Relaxed surfaces of ScZnRh (Pnma)

Miller indices refer to the conventional cell with roughly a = 6.5 Å, b = 4.1 Å, c = 7.5 Å. A slab's termination, or an adsorbate's site, needn't be the most stable one. Unless it was free, the lattice is the bulk crystal's, which may come from another functional.

A (011) slab (12 Rh, 12 Sc and 12 Zn atoms), relaxed in r2SCAN:
36
Lattice="6.5445 0 0 0 8.7831 0 0 0 24.7702" pbc="T T F"
Sc 3.715 0.105 7.775
Sc 6.102 4.497 7.775
Zn 0.852 1.639 8.224
Zn 2.42 6.031 8.224
Rh 4.957 2.218 8.679
Rh 4.859 6.609 8.679
Rh 1.503 3.873 9.187
Rh 1.77 8.265 9.187
Zn 3.972 4.382 9.572
Zn 5.845 8.774 9.572
Sc 2.974 1.687 10.476
Sc 0.299 6.079 10.476
Sc 6.281 2.788 10.901
Sc 3.536 7.179 10.901
Zn 2.341 4.377 11.673
Zn 0.931 8.769 11.673
Rh 4.93 0.553 11.931
Rh 4.887 4.944 11.931
Rh 1.657 2.155 12.839
Rh 1.615 6.547 12.839
Zn 4.203 2.722 13.097
Zn 5.614 7.113 13.097
Sc 0.264 4.311 13.869
Sc 3.008 8.703 13.869
Sc 6.246 1.02 14.294
Sc 3.571 5.412 14.294
Zn 2.572 2.717 15.198
Zn 0.7 7.108 15.198
Rh 5.042 3.226 15.583
Rh 4.775 7.618 15.583
Rh 1.685 0.49 16.091
Rh 1.587 4.882 16.091
Zn 4.124 1.069 16.546
Zn 5.692 5.46 16.546
Sc 0.442 2.602 16.996
Sc 2.83 6.994 16.996
